Relaxed structures: CaAg4P2

In CaAg4P2, a fraction x of the Ag atoms was replaced by Au. Every composition used one cell of 14 atoms with 8 of these sites, and the atoms and the lattice relaxed.

CaAg4P2 (P42/mnm), relaxed in PBEsol (GPAW):
{"group": "P4_2/mnm", "cell": {"a": 7.845, "c": 4.092}, "sites": [["Ag", "8i", 0.0818, 0.3316, 0.5], ["Ca", "2a", 0, 0, 0], ["P", "4f", 0.2184, 0.7816, 0.5]]}

Ca2Ag7AuP4 (Pm), relaxed in PBEsol (GPAW):
{"group": "Pm", "cell": {"a": 7.824, "b": 4.094, "c": 7.886, "beta": 90.29}, "sites": [["Ag", "1a", 0.1724, 0, 0.4203], ["Ag", "1a", 0.4193, 0, 0.1682], ["Ag", "1a", 0.8365, 0, 0.5775], ["Ag", "1b", 0.0799, 0.5, 0.6718], ["Ag", "1b", 0.3308, 0.5, 0.9217], ["Ag", "1b", 0.6679, 0.5, 0.0825], ["Ag", "1b", 0.9206, 0.5, 0.3306], ["Au", "1a", 0.5779, 0, 0.8178], ["Ca", "1a", 0.9982, 0, 0.003], ["Ca", "1b", 0.5021, 0.5, 0.499], ["P", "1a", 0.2763, 0, 0.7221], ["P", "1a", 0.7201, 0, 0.2814], ["P", "1b", 0.22, 0.5, 0.2201], ["P", "1b", 0.7781, 0.5, 0.7839]]}

Ca2Ag3Au5P4 (Pm), unstable to distortion according to a learned potential, relaxed in PBEsol (GPAW):
{"group": "Pm", "cell": {"a": 7.791, "b": 4.09, "c": 8.065, "beta": 90.2}, "sites": [["Ag", "1a", 0.1678, 0, 0.566], ["Ag", "1a", 0.8333, 0, 0.4333], ["Ag", "1b", 0.3394, 0.5, 0.0673], ["Au", "1a", 0.426, 0, 0.8073], ["Au", "1a", 0.5647, 0, 0.2042], ["Au", "1b", 0.0673, 0.5, 0.2986], ["Au", "1b", 0.6842, 0.5, 0.9378], ["Au", "1b", 0.9298, 0.5, 0.6827], ["Ca", "1a", 0.0049, 0, 0.9927], ["Ca", "1b", 0.4991, 0.5, 0.5048], ["P", "1a", 0.2617, 0, 0.2744], ["P", "1a", 0.7287, 0, 0.7271], ["P", "1b", 0.2306, 0.5, 0.7761], ["P", "1b", 0.7624, 0.5, 0.2275]]}

CaAgAu3P2 (Amm2), unstable to distortion according to a learned potential, relaxed in PBEsol (GPAW):
{"group": "Amm2", "cell": {"a": 4.108, "b": 11.366, "c": 11.039}, "sites": [["Ag", "4d", 0, 0.2042, 0.3619], ["Au", "4d", 0, 0.1783, 0.6165], ["Au", "4e", 0.5, 0.1243, 0.8182], ["Au", "4e", 0.5, 0.1245, 0.1935], ["Ca", "2a", 0, 0, 0.007], ["Ca", "2b", 0.5, 0, 0.4864], ["P", "2a", 0, 0, 0.2754], ["P", "2a", 0, 0, 0.7358], ["P", "4e", 0.5, 0.2356, 0.0076]]}

CaAu4P2 (P42/mnm), unstable to distortion according to a learned potential, relaxed in PBEsol (GPAW):
{"group": "P4_2/mnm", "cell": {"a": 7.937, "c": 4.121}, "sites": [["Au", "8i", 0.0576, 0.3108, 0.5], ["Ca", "2a", 0, 0, 0], ["P", "4f", 0.2378, 0.7622, 0.5]]}
